Relaxed surfaces of LiCrC2O6 (R-3)

Miller indices refer to the conventional cell with roughly a = 4.6 Å, c = 14.7 Å. A slab's termination, or an adsorbate's site, needn't be the most stable one. Unless it was free, the lattice is the bulk crystal's, which may come from another functional.

A (0001) slab (12 C, 6 Cr, 6 Li and 36 O atoms, net moment 18 μB), relaxed in r2SCAN+U:
60
Lattice="4.5927 0 0 0 7.9548 0 0 0 29.1121" pbc="T T F"
Li 0 0.017 7.772
O 3.858 1.598 8.406
O 3.584 6.53 8.417
C 2.296 6.608 8.444
O 1.761 7.791 8.376
O 1.274 2.546 8.452
C 0.008 2.673 8.466
O 4.034 3.802 8.495
O 1.584 5.574 8.479
Cr 2.295 1.35 9.606
Cr 0.005 5.281 9.621
C 0 0.004 10.762
O 3.31 0.058 10.757
O 0.687 1.089 10.766
O 2.888 2.834 10.78
O 1.018 4.032 10.786
C 2.299 3.975 10.766
O 2.992 5.054 10.779
O 0.596 6.823 10.766
Li 0 2.655 12.081
Li 2.297 6.627 12.081
O 1.603 0.245 13.393
C 2.296 1.325 13.405
O 3.578 1.264 13.392
O 1.708 2.465 13.397
O 3.9 4.224 13.396
O 1.282 5.244 13.397
C 0 5.304 13.407
O 4.004 6.444 13.393
Cr 0 0 14.556
Cr 2.296 3.977 14.556
O 0.589 1.51 15.719
C 0 2.651 15.705
O 3.311 2.71 15.715
O 0.693 3.731 15.716
O 2.885 5.49 15.716
C 2.296 6.63 15.707
O 1.014 6.691 15.72
O 2.99 7.71 15.719
Li 2.295 1.328 17.031
Li 4.592 5.3 17.031
O 3.997 1.132 18.346
O 1.601 2.901 18.333
O 3.574 3.922 18.326
C 2.293 3.98 18.346
O 1.705 5.121 18.332
O 3.906 6.866 18.346
O 1.282 7.897 18.355
C 0 7.951 18.35
Cr 4.587 2.674 19.491
Cr 2.298 6.605 19.506
O 3.009 2.381 20.633
O 0.559 4.153 20.617
C 4.585 5.282 20.646
O 2.832 0.164 20.736
C 2.296 1.347 20.668
O 1.009 1.425 20.695
O 3.319 5.409 20.66
O 0.734 6.357 20.706
Li 0 7.937 21.34

A (0001) slab (6 C, 3 Cr, 3 Li and 18 O atoms, net moment 9 μB), relaxed in r2SCAN+U with the first 10 atoms held:
30
Lattice="4.5927 0 0 -2.2963 3.9774 0 0 0 27.8011" pbc="T T F"
O -0.693 1.571 12.084
O 1.282 2.592 12.084
C 0 2.652 12.096
O -0.589 3.792 12.084
Cr 2.296 1.326 13.245
C 0 0 14.394
O 3.311 0.06 14.406
O 0.693 1.08 14.406
O 2.885 2.837 14.406
Li 0 2.652 15.717
C 0 0 7.189
O -0.557 1.153 7.188
O 1.576 2.918 7.188
O -1.019 3.883 7.188
Cr 0 2.652 8.226
C 2.296 1.326 9.434
O 2.868 0.176 9.452
O 1.015 1.406 9.452
O 3.006 2.395 9.452
Li 0 0 10.586
O 1.647 0.22 17.086
C 2.296 1.326 17.069
O 3.579 1.317 17.086
O 1.663 2.441 17.086
Cr 0 0 18.18
O 0.523 1.481 19.534
C 0 2.652 19.516
O -1.276 2.784 19.534
O 0.753 3.69 19.534
Li 2.296 1.326 19.99
